Relaxed structures: Cmc21 SrBi2Ta2O9(110) on P63/mmc MoSe2(0001)

1 cell of SrBi2Ta2O9(110) on 8 of MoSe2(0001), with [001] along [1-100]; the film is strained by +4.4% and +3.9% in the plane and −1.9% along its normal. The learned potential PET-MAD placed the film on the substrate, for up to three pairs of terminations. DFT then relaxed up to 6 Å on each side of the interface, with the rest of the substrate held and the rest of the film rigid, and the same atoms of each slab alone.

The strained slab of Cmc21 SrBi2Ta2O9(110) alone (16 Bi, 72 O, 8 Sr and 16 Ta atoms), relaxed in r2SCAN+rVV10:
112
Lattice="0 5.733 0 -13.2399 0 0 0 0 35.84" pbc="T T F"
O -11.132 3.064 6.911
Bi -5.436 3.054 7.464
O -1.9 1.173 8.111
O -3.577 3.538 8.326
O -8.573 2.807 8.423
O -6.144 4.713 8.395
Ta -10.404 2.965 8.507
Sr -13.065 5.67 8.528
O -0.293 3.292 8.939
O -5.79 1.793 9.083
Ta -2.031 2.675 9.111
O -11.078 1.464 9.509
O -10.924 4.515 9.521
Bi -4.877 5.523 9.877
Bi -7.392 2.434 10.446
O -2.095 4.601 10.459
O -2.072 1.783 10.793
O -8.731 0.233 10.877
Ta -10.541 0.122 10.958
O -12.892 0.205 11.056
O -6.056 4.13 11.177
Sr -12.743 2.923 11.36
O -5.915 1.052 11.54
Ta -1.516 0.046 11.769
O -10.728 1.581 12.312
O -10.768 4.438 12.255
O -3.262 0.253 12.692
Bi -4.251 2.288 12.687
O -8.305 3.125 12.832
Bi -6.947 5.231 12.835
O -0.861 4.395 13.001
O -0.833 1.535 13.172
Ta -10.014 2.97 13.571
O -5.406 4.119 13.887
Sr -12.075 0.067 14.018
O -5.346 1.227 14.17
O -12.032 3.074 14.23
Ta -0.925 2.996 14.481
O -2.819 3.071 14.54
O -9.711 4.547 14.822
Bi -3.882 5.286 14.887
O -9.691 1.679 14.971
O -0.625 4.573 15.717
Bi -6.318 2.458 15.843
O -0.584 1.714 15.925
Ta -9.331 0.104 16.23
O -7.467 0.265 16.165
O -11.518 0.207 16.483
O -4.899 4.146 16.556
Sr -11.432 2.933 16.692
O -4.823 1.285 16.857
Ta -0.248 0.129 17.132
O -9.458 4.438 17.572
O -9.428 1.568 17.673
O -2.011 0.232 17.889
Bi -3.14 2.37 17.919
O -7.016 3.132 18.119
Bi -5.754 5.297 18.138
O -12.86 4.399 18.306
O -12.813 1.535 18.468
Ta -8.754 2.97 18.866
O -4.146 4.119 19.183
Sr -10.815 0.067 19.313
O -4.086 1.227 19.465
O -10.772 3.074 19.525
Ta -12.905 2.996 19.777
O -1.559 3.071 19.835
O -8.451 4.547 20.118
Bi -2.622 5.286 20.183
O -8.431 1.679 20.266
O -12.605 4.573 21.012
Bi -5.058 2.458 21.139
O -12.563 1.714 21.221
Ta -8.071 0.104 21.525
O -6.207 0.265 21.461
O -10.258 0.207 21.779
O -3.639 4.146 21.852
Sr -10.172 2.933 21.988
O -3.563 1.285 22.152
Ta -12.228 0.129 22.428
O -8.198 4.438 22.868
O -8.168 1.568 22.969
O -0.751 0.232 23.184
Bi -1.88 2.37 23.214
O -5.757 3.205 23.304
Bi -4.698 5.21 23.333
O -11.558 4.375 23.595
O -11.49 1.514 23.817
Ta -7.496 2.942 24.236
O -3.013 3.967 24.469
Sr -9.484 0.084 24.617
O -2.868 1.296 24.836
Ta -11.685 2.986 25.043
O -9.38 3.041 24.956
O -0.274 3.062 25.092
O -7.062 4.671 25.272
O -6.818 1.74 25.463
Bi -1.59 5.324 25.588
Bi -4.081 2.68 26.12
O -11.187 4.584 26.197
O -11.366 1.879 26.707
O -3.222 4.69 26.935
Ta -7.017 5.688 26.895
O -8.714 0.664 27.057
Ta -11.752 0.114 27.48
O -5.423 0.79 27.635
O -2.828 1.854 27.616
Sr -9.319 3.161 27.612
O -0.314 5.625 27.663
O -7.183 4.24 27.977
Bi -3.631 0.229 28.542
O -10.84 5.253 28.89
